Relaxed crystal structures

NaLa5Mg4W4O24 (Cm), relaxed in r2SCAN+rVV10:
{"group": "Cm", "cell": {"a": 11.062, "b": 11.011, "c": 9.606, "beta": 125.1}, "sites": [["Na", "2a", -0.0103, 0, -0.0038], ["La", "2a", 0.2346, 0, 0.4997], ["La", "2a", 0.4893, 0, 0.9942], ["La", "2a", 0.7311, 0, 0.4915], ["La", "4b", 0.4823, 0.2501, 0.498], ["Mg", "2a", 0.3525, 0, 0.24], ["Mg", "2a", 0.8574, 0, 0.2419], ["Mg", "4b", 0.3575, 0.2512, 0.7519], ["W", "2a", 0.1092, 0, 0.7622], ["W", "2a", 0.6186, 0, 0.7618], ["W", "4b", 0.0973, 0.2464, 0.2305], ["O", "2a", 0.2673, 0, 0.9871], ["O", "2a", 0.4508, 0, 0.5027], ["O", "2a", 0.7588, 0, 0.9877], ["O", "2a", 0.9533, 0, 0.5023], ["O", "4b", 0.0087, 0.1306, 0.2953], ["O", "4b", 0.0098, 0.3717, 0.296], ["O", "4b", 0.2024, 0.3793, 0.699], ["O", "4b", 0.2061, 0.1184, 0.7012], ["O", "4b", 0.2071, 0.3793, 0.2267], ["O", "4b", 0.2093, 0.1256, 0.2252], ["O", "4b", 0.2638, 0.2508, 0.4908], ["O", "4b", 0.4538, 0.2377, 0.0057], ["O", "4b", 0.4928, 0.1159, 0.7697], ["O", "4b", 0.4942, 0.3804, 0.766]]}

Rb2W3O9(TeO3) (P31c), relaxed in r2SCAN+rVV10:
{"group": "P31c", "cell": {"a": 7.293, "c": 11.997}, "sites": [["Rb", "2b", "1/3", "2/3", 0], ["Rb", "2b", "1/3", "2/3", 0.3751], ["W", "6c", 0.1453, 0.3394, 0.7097], ["Te", "2a", 0, 0, 0.4546], ["O", "6c", 0.0873, 0.5488, 0.7505], ["O", "6c", 0.1283, 0.2491, 0.198], ["O", "6c", 0.1322, 0.2618, 0.8788], ["O", "6c", 0.1952, 0.3949, 0.5677]]}

KTaWO6 (Ima2), relaxed in r2SCAN+rVV10:
{"group": "Ima2", "cell": {"a": 7.311, "b": 10.114, "c": 7.557}, "sites": [["K", "4b", 0.25, 0.1633, 0], ["Ta", "4a", 0, 0, 0.3793], ["W", "4b", 0.25, 0.7587, 0.6597], ["O", "4b", 0.25, 0.0699, 0.366], ["O", "4b", 0.25, 0.6788, 0.3774], ["O", "8c", 0.0682, 0.6295, 1.0579], ["O", "8c", 0.0687, 0.6289, 0.6891]]}

Cs2W3O9(TeO3) (P63), relaxed in r2SCAN+rVV10:
{"group": "P6_3", "cell": {"a": 7.32, "c": 12.293}, "sites": [["Cs", "2b", "1/3", "2/3", 0.005], ["Cs", "2b", "1/3", "2/3", 0.361], ["W", "6c", 0.1475, 0.3385, 0.6978], ["Te", "2a", 0, 0, 0.9375], ["O", "6c", 0.0896, 0.5482, 0.7353], ["O", "6c", 0.2487, 0.1266, 0.688], ["O", "6c", 0.1349, 0.261, 0.8636], ["O", "6c", 0.1953, 0.3882, 0.5588]]}
